Relaxed crystal structures

W2ReSi2 (P4/mbm), relaxed in r2SCAN:
{"group": "P4/mbm", "cell": {"a": 6.423, "c": 3.401}, "sites": [["Re", "2a", 0, 0, 0], ["W", "4h", 0.163, 0.663, 0.5], ["Si", "4g", 0.3669, 0.8669, 0]]}

W2ReSi2 (I4/mmm), relaxed in r2SCAN:
{"group": "I4/mmm", "cell": {"a": 3.131, "c": 14.387}, "sites": [["Re", "2a", 0, 0, 0], ["W", "4e", 0, 0, 0.3867], ["Si", "4e", 0, 0, 0.2021]]}

BeSi2As2 (I41/amd), relaxed in r2SCAN:
{"group": "I4_1/amd", "origin": 1, "cell": {"a": 3.802, "c": 26.584}, "sites": [["Be", "4a", 0, 0, 0], ["As", "8e", 0, 0, 0.2046], ["Si", "8e", 0, 0, 0.4004]]}
